Relaxed surfaces of W2Nb3Si3C (P63/mcm)

Miller indices refer to the conventional cell with roughly a = 7.4 Å, c = 5.3 Å. A slab's termination, or an adsorbate's site, needn't be the most stable one. Unless it was free, the lattice is the bulk crystal's, which may come from another functional.

A (10-10) slab (4 C, 12 Nb, 12 Si and 8 W atoms), relaxed in r2SCAN+rVV10:
36
Lattice="5.2613 0 0 0 7.4266 0 0 0 26.455" pbc="T T F"
Si 3.946 1.613 7.36
Si 1.315 5.814 7.36
W 0 3.713 7.963
W 2.631 3.713 7.963
Nb 1.315 0.933 8.425
Nb 3.946 6.493 8.425
C 0 0 9.961
C 2.631 0 9.961
Nb 3.946 1.735 10.039
Si 1.315 3.049 10.031
Si 3.946 4.377 10.031
Nb 1.315 5.692 10.039
Nb 1.315 0.881 11.49
Nb 3.946 6.546 11.49
W 0 3.713 12.169
W 2.631 3.713 12.169
Si 3.946 1.512 12.64
Si 1.315 5.914 12.64
Si 1.315 2.201 13.815
Si 3.946 5.226 13.815
W 0 0 14.286
W 2.631 0 14.286
Nb 3.946 2.832 14.965
Nb 1.315 4.594 14.965
Si 3.946 0.664 16.424
Nb 1.315 1.978 16.416
Nb 3.946 5.448 16.416
Si 1.315 6.763 16.424
C 0 3.713 16.494
C 2.631 3.713 16.494
Nb 3.946 2.78 18.03
Nb 1.315 4.647 18.03
W 0 0 18.492
W 2.631 0 18.492
Si 1.315 2.1 19.095
Si 3.946 5.326 19.095

A (11-20) slab (6 C, 18 Nb, 18 Si and 12 W atoms), relaxed in r2SCAN+rVV10:
54
Lattice="5.2613 0 0 0 12.8632 0 0 0 25.7122" pbc="T T F"
Nb 3.946 0 7.547
Si 3.946 2.623 7.654
Si 3.946 10.24 7.654
Nb 1.315 1.679 8.345
Nb 1.315 11.185 8.345
Si 3.946 6.432 8.446
C 0.031 0 9.082
C 2.599 0 9.082
W 0.008 4.265 9.163
W 2.622 4.265 9.163
W 0.008 8.598 9.163
W 2.622 8.598 9.163
Si 1.315 6.432 9.474
Nb 3.946 1.513 10.075
Nb 3.946 11.351 10.075
Si 1.315 2.632 10.693
Si 1.315 10.231 10.693
Nb 1.315 0 10.842
Nb 3.946 6.432 11.109
Si 3.946 3.812 11.329
Si 3.946 9.051 11.329
Nb 1.315 4.901 11.975
Nb 1.315 7.962 11.975
Si 3.946 0 12.191
W 0 2.145 12.856
W 2.631 2.145 12.856
C 0 6.432 12.856
C 2.631 6.432 12.856
W 0 10.718 12.856
W 2.631 10.718 12.856
Si 1.315 0 13.521
Nb 3.946 4.901 13.738
Nb 3.946 7.962 13.738
Si 1.315 3.812 14.383
Si 1.315 9.051 14.383
Nb 1.315 6.432 14.603
Nb 3.946 0 14.87
Si 3.946 2.632 15.019
Si 3.946 10.231 15.019
Nb 1.315 1.513 15.638
Nb 1.315 11.351 15.638
Si 3.946 6.432 16.238
W 2.639 4.265 16.549
W 5.253 4.265 16.549
W 2.639 8.598 16.549
W 5.253 8.598 16.549
C 2.662 0 16.63
C 5.23 0 16.63
Si 1.315 6.432 17.267
Nb 3.946 1.679 17.367
Nb 3.946 11.185 17.367
Si 1.315 2.623 18.058
Si 1.315 10.24 18.058
Nb 1.315 0 18.165

A (11-22) slab (10 C, 30 Nb, 30 Si and 20 W atoms), relaxed in r2SCAN+rVV10:
90
Lattice="9.1014 0 0 0 12.8632 0 0 0 24.7197" pbc="T T F"
Si 0.43 0 7.484
Si 8.642 3.828 7.828
Si 8.642 9.036 7.828
C 6.175 0 7.876
Nb 4.751 1.563 7.907
Nb 4.751 11.3 7.907
Si 3.503 3.816 8.022
C 1.568 6.432 8.009
Si 3.503 9.047 8.022
W 1.508 2.194 8.142
W 1.508 10.67 8.142
Si 2.728 0 8.243
W 6.081 4.152 8.155
W 6.081 8.711 8.155
Nb 3.673 6.432 8.255
Nb 8.637 6.432 8.252
Nb 7.631 1.489 8.618
Nb 7.631 11.374 8.618
Si 6.222 6.432 9.364
Nb 1.587 4.87 9.605
Nb 1.587 7.993 9.605
Si 5.654 2.607 10.107
Si 5.654 10.256 10.107
C 7.644 0 10.188
W 3.049 2.133 10.177
W 7.577 4.311 10.197
C 3.055 6.432 10.237
W 7.577 8.553 10.197
W 3.049 10.731 10.177
Nb 0.802 0 10.309
Nb 5.465 0 10.268
Si 0.474 2.639 10.406
Si 0.474 10.224 10.406
Nb 4.519 4.881 10.802
Nb 4.519 7.982 10.802
Si 8.939 6.432 10.925
Si 3.227 0 11.65
Nb 7.644 1.538 11.77
Nb 7.644 11.326 11.77
Si 2.55 3.799 12.151
Si 2.55 9.065 12.151
Nb 2.365 6.432 12.295
C 0 0 12.36
W 4.551 2.134 12.36
W 0 4.3 12.36
C 4.551 6.432 12.36
Nb 6.736 6.432 12.425
W 0 8.564 12.36
W 4.551 10.729 12.36
Si 6.551 3.799 12.569
Si 6.551 9.065 12.569
Nb 1.458 1.538 12.949
Nb 1.458 11.326 12.949
Si 5.874 0 13.07
Si 0.163 6.432 13.794
Nb 4.583 4.881 13.917
Nb 4.583 7.982 13.917
Si 8.628 2.639 14.314
Si 8.628 10.224 14.314
Nb 8.3 0 14.41
C 1.457 0 14.531
Nb 3.637 0 14.452
W 6.052 2.133 14.543
W 1.524 4.311 14.522
C 6.047 6.432 14.483
W 1.524 8.553 14.522
W 6.052 10.731 14.543
Si 3.447 2.607 14.613
Si 3.447 10.256 14.613
Nb 7.514 4.87 15.115
Nb 7.514 7.993 15.115
Si 2.879 6.432 15.356
Nb 1.47 1.489 16.101
Nb 1.47 11.374 16.101
Si 6.373 0 16.477
Nb 0.464 6.432 16.468
Nb 5.428 6.432 16.465
W 7.593 2.194 16.578
W 3.021 4.152 16.565
W 3.021 8.711 16.565
W 7.593 10.67 16.578
Si 5.599 3.816 16.697
C 7.534 6.432 16.71
Si 5.599 9.047 16.697
C 2.926 0 16.843
Nb 4.351 1.563 16.812
Nb 4.351 11.3 16.812
Si 0.46 3.828 16.891
Si 0.46 9.036 16.891
Si 8.671 0 17.236

A (21-30) slab (10 C, 30 Nb, 30 Si and 20 W atoms), relaxed in r2SCAN+rVV10:
90
Lattice="5.2613 0 0 0 19.6489 0 0 0 28.4673" pbc="T T F"
Si 3.946 2.341 7.448
Nb 3.946 19.368 7.838
Nb 1.315 1.514 8.309
Si 3.946 16.816 8.434
W 0.005 4.186 8.676
W 2.625 4.186 8.676
Si 1.315 6.365 8.749
Nb 1.315 17.879 8.944
C 0.029 0.003 9.352
C 2.601 0.003 9.352
Si 3.946 9.353 9.782
Si 3.946 13.23 9.906
Nb 3.946 6.636 9.976
Nb 3.946 1.658 10.051
W 0.009 15.487 10.223
W 2.621 15.487 10.223
Si 1.315 2.887 10.444
Nb 1.315 8.415 10.578
Nb 3.946 18.351 10.612
Si 3.946 4.138 10.848
Si 1.315 13.4 10.911
W 0.002 11.205 10.963
W 2.628 11.205 10.963
Nb 1.315 0.338 11.087
Nb 1.315 5.366 11.253
Si 1.315 17.377 11.431
C 0.001 7.035 11.729
C 2.63 7.035 11.729
Nb 3.946 8.652 12.342
Si 3.946 16.33 12.271
Si 3.946 0.574 12.415
Nb 3.946 13.71 12.52
W 0.001 2.803 12.656
W 2.63 2.803 12.656
Si 1.315 9.889 12.754
Nb 3.946 5.705 12.905
Nb 1.315 15.38 13.096
Si 3.946 11.167 13.177
Nb 1.315 7.365 13.455
W 0.003 18.246 13.478
W 2.628 18.246 13.478
Nb 1.315 12.367 13.63
Si 1.315 0.833 13.728
Si 1.315 4.731 13.78
C 0 14.035 14.234
C 2.631 14.035 14.234
Si 3.946 3.69 14.687
Si 3.946 7.588 14.739
Nb 3.946 15.703 14.837
Nb 3.946 1.056 15.013
W 2.633 9.824 14.989
W 5.259 9.824 14.989
Si 1.315 16.902 15.291
Nb 3.946 12.69 15.371
Nb 1.315 2.716 15.562
Si 3.946 18.181 15.713
W 2.631 5.618 15.811
W 5.261 5.618 15.811
Nb 1.315 14.359 15.947
Si 1.315 7.847 16.053
Nb 1.315 19.418 16.125
Si 1.315 11.74 16.197
C 2.631 1.386 16.738
C 5.26 1.386 16.738
Si 3.946 10.692 17.036
Nb 3.946 3.055 17.214
Nb 3.946 8.083 17.38
W 2.633 16.865 17.504
W 5.259 16.865 17.504
Si 1.315 4.283 17.619
Si 3.946 14.67 17.557
Nb 3.946 0.006 17.89
Nb 1.315 9.718 17.855
Si 3.946 5.534 18.023
W 2.64 12.583 18.244
W 5.252 12.583 18.244
Nb 1.315 6.763 18.416
Nb 1.315 1.785 18.492
Si 1.315 14.84 18.561
Si 1.315 18.717 18.685
C 2.66 8.417 19.116
C 5.232 8.417 19.116
Nb 3.946 10.191 19.524
Si 3.946 2.056 19.718
W 2.636 4.235 19.791
W 5.256 4.235 19.791
Si 1.315 11.254 20.034
Nb 3.946 6.907 20.158
Nb 1.315 8.701 20.629
Si 1.315 6.079 21.019

A (10-11) slab (12 C, 36 Nb, 36 Si and 24 W atoms), relaxed in r2SCAN+rVV10:
108
Lattice="9.1014 0 0 3.0414 13.5607 0 0 0 27.1107" pbc="T T F"
C 7.654 11.831 7.373
Nb 9.755 11.617 7.719
Nb 5.647 11.654 7.702
Si 5.564 9.049 8.04
Si 8.786 2.331 8.158
Si 9.548 9.088 8.246
W 6.239 2.53 8.299
W 3.014 9.521 8.274
Si 3.612 2.379 8.493
Si 3.209 12.079 8.538
Nb 4.673 0.014 8.652
Si 6.48 5.194 8.74
W 1.561 0.689 8.813
Nb 1.676 6.902 8.817
W 7.529 7.562 8.826
C 3.088 5.449 9.287
Nb 7.63 10.569 9.344
Nb 7.658 0.351 9.549
Nb 4.573 7.061 9.533
C 9.16 12.229 9.547
Nb 1.692 3.848 9.596
Si 8.809 5.563 9.765
W 7.597 3.374 10.211
W 4.526 10.223 10.165
Si 5.913 12.447 10.194
Nb 4.553 4.192 10.375
Si 5.608 1.758 10.587
Si 2.613 8.553 10.589
Nb 10.623 10.939 10.551
W 3.024 1.36 10.841
W 9.089 8.111 10.775
Si 0.495 1.879 10.872
Si 6.527 8.678 10.851
Nb 2.406 6.115 11.525
C 4.593 6.084 11.471
Nb 8.482 12.863 11.492
C 10.676 12.861 11.532
Nb 6.807 6.101 11.558
Nb 3.744 12.902 11.602
Si 2.588 3.561 12.157
W 9.136 4.093 12.193
Si 8.632 10.323 12.154
W 6.1 10.853 12.2
Nb 7.63 1.262 12.544
Si 6.557 3.661 12.549
Nb 4.595 8.045 12.505
Si 3.53 10.455 12.555
W 4.542 2.042 12.89
Si 9.3 6.568 12.872
W 10.604 8.803 12.866
Si 6.274 13.345 12.912
Nb 4.606 5.142 13.46
C 6.067 6.772 13.532
Nb 10.681 11.935 13.529
C 0.004 0.008 13.578
Nb 7.533 8.407 13.582
Nb 1.465 1.638 13.651
Si 5.873 0.212 14.238
W 1.529 4.738 14.22
Si 2.839 6.996 14.199
W 7.61 11.538 14.244
Si 8.616 3.119 14.562
Nb 7.543 5.518 14.567
Si 5.583 9.886 14.555
Nb 4.517 12.296 14.606
W 6.037 2.687 14.918
W 3.012 9.488 14.91
Si 3.484 3.219 14.954
Si 9.582 10.019 14.956
Nb 5.369 7.439 15.509
C 1.479 0.696 15.64
Nb 3.666 0.665 15.586
Nb 8.366 0.679 15.552
C 7.538 7.48 15.579
Nb 9.732 7.478 15.619
Si 5.576 4.901 16.238
W 3.047 5.421 16.27
Si 11.688 11.663 16.26
W 9.125 12.23 16.336
Si 9.565 5.022 16.524
Si 6.5 11.788 16.522
Nb 7.591 9.402 16.559
Nb 1.519 2.588 16.735
W 7.575 3.407 16.9
Si 3.199 7.894 16.916
W 4.587 10.118 16.946
Si 6.363 1.217 17.346
Nb 4.38 2.933 17.515
Nb 7.515 6.43 17.562
C 9.054 8.112 17.563
Nb 4.54 13.28 17.578
C 2.983 1.332 17.824
Nb 10.584 9.772 17.767
W 4.51 6.092 18.298
W 10.685 12.779 18.285
Nb 7.437 13.439 18.294
Si 8.693 1.586 18.37
Nb 10.5 6.766 18.459
Si 2.459 4.401 18.618
Si 5.904 8.262 18.573
W 8.934 4.25 18.812
W 6.099 10.82 18.836
Si 8.666 11.253 18.865
Si 6.387 4.449 18.953
Si 3.548 11.292 19.07
Nb 3.466 8.687 19.409
Nb 8.459 8.725 19.392
C 10.56 8.51 19.738
